Relaxed surfaces of CdInSc4O8 (F-43m)

Miller indices refer to the conventional cell with roughly a = 8.9 Å. A slab's termination, or an adsorbate's site, needn't be the most stable one. Unless it was free, the lattice is the bulk crystal's, which may come from another functional.

A (100) slab (6 Cd, 6 In, 48 O and 24 Sc atoms), relaxed in r2SCAN with the first 30 atoms held:
84
Lattice="9.0391 0 0 0 9.0391 0 0 0 28.4586" pbc="T T F"
In 2.26 2.26 11.97
In 6.779 6.779 11.97
O 5.795 1.275 12.954
O 7.764 3.244 12.954
O 1.275 5.795 12.954
O 3.244 7.764 12.954
Sc 7.903 1.136 13.093
Sc 5.656 3.383 13.093
Sc 3.383 5.656 13.093
Sc 1.136 7.903 13.093
O 0.988 0.988 13.242
O 3.532 3.532 13.242
O 5.507 5.507 13.242
O 8.052 8.052 13.242
Cd 4.52 0 14.229
Cd 0 4.52 14.229
O 8.052 0.988 15.217
O 5.507 3.532 15.217
O 3.532 5.507 15.217
O 0.988 8.052 15.217
Sc 1.136 1.136 15.366
Sc 3.383 3.383 15.366
Sc 5.656 5.656 15.366
Sc 7.903 7.903 15.366
O 3.244 1.275 15.504
O 1.275 3.244 15.504
O 7.764 5.795 15.504
O 5.795 7.764 15.504
In 6.779 2.26 16.489
In 2.26 6.779 16.489
In 6.779 2.26 7.346
O 1.327 1.344 8.595
O 3.193 3.176 8.595
O 5.864 5.847 8.594
O 7.695 7.712 8.594
Sc 3.325 1.147 8.738
Sc 1.195 3.372 8.738
Sc 7.892 5.714 8.738
Sc 5.666 7.845 8.738
O 5.539 1.02 8.777
O 8.02 3.5 8.777
O 0.894 5.413 8.832
O 3.625 8.145 8.832
Cd 4.498 4.541 9.569
Cd 0.021 9.017 9.569
O 3.513 1.022 10.809
Sc 5.687 1.167 10.838
Sc 7.872 3.352 10.838
O 1.007 3.497 10.809
O 8.018 5.525 10.809
Sc 1.165 5.685 10.807
Sc 3.354 7.874 10.807
O 5.541 8.033 10.809
O 7.778 1.261 11.006
O 5.781 3.258 11.006
O 3.259 5.78 11.005
O 1.261 7.778 11.005
O 1.261 1.261 17.453
O 3.259 3.259 17.453
O 5.781 5.781 17.452
O 7.778 7.778 17.452
O 5.541 1.006 17.65
O 8.018 3.514 17.65
O 1.007 5.542 17.649
Sc 7.872 5.687 17.621
Sc 5.687 7.872 17.621
O 3.513 8.017 17.649
Sc 3.354 1.165 17.652
Sc 1.165 3.354 17.652
Cd 0.021 0.022 18.889
Cd 4.498 4.498 18.889
O 3.625 0.894 19.626
O 0.894 3.626 19.626
Sc 5.666 1.195 19.721
Sc 7.892 3.325 19.721
O 8.02 5.539 19.682
Sc 1.195 5.667 19.72
Sc 3.325 7.892 19.72
O 5.539 8.019 19.682
O 7.695 1.327 19.864
O 5.864 3.193 19.864
O 3.193 5.863 19.864
O 1.327 7.695 19.864
In 6.779 6.779 21.113

A (100) slab (3 Cd, 3 In, 24 O and 12 Sc atoms), relaxed in r2SCAN with the first 14 atoms held:
42
Lattice="6.3916 0 0 0 6.3916 0 0 0 27.4711" pbc="T T F"
O 1.799 3.196 11.97
O 4.592 3.196 11.97
Sc 3.196 1.589 12.118
Sc 3.196 4.803 12.118
O 1.803 0 12.257
O 4.588 0 12.257
In 0 3.196 13.242
O 3.196 1.393 14.227
O 3.196 4.999 14.227
Sc 1.607 0 14.365
Sc 4.784 0 14.365
O 0 1.397 14.514
O 0 4.995 14.514
Cd 3.196 3.196 15.502
O 1.367 0 7.726
O 5.025 0 7.726
Sc 0 1.601 7.794
O 1.322 3.196 7.829
O 5.07 3.196 7.829
Sc 0 4.791 7.794
In 3.196 0 8.652
O 0 1.816 9.81
Sc 1.613 3.196 9.811
Sc 4.778 3.196 9.811
O 0 4.576 9.81
O 3.196 1.713 9.967
O 3.196 4.679 9.967
Cd 0 0 11.021
O 1.48 0 16.522
O 4.911 0 16.522
Sc 0 1.585 16.669
O 1.376 3.196 16.69
O 5.016 3.196 16.69
Sc 0 4.807 16.669
In 3.196 0 17.836
O 3.196 1.836 18.74
O 0 1.865 18.661
Sc 1.6 3.196 18.714
Sc 4.791 3.196 18.714
O 0 4.526 18.661
O 3.196 4.556 18.74
Cd 0 0 20.804
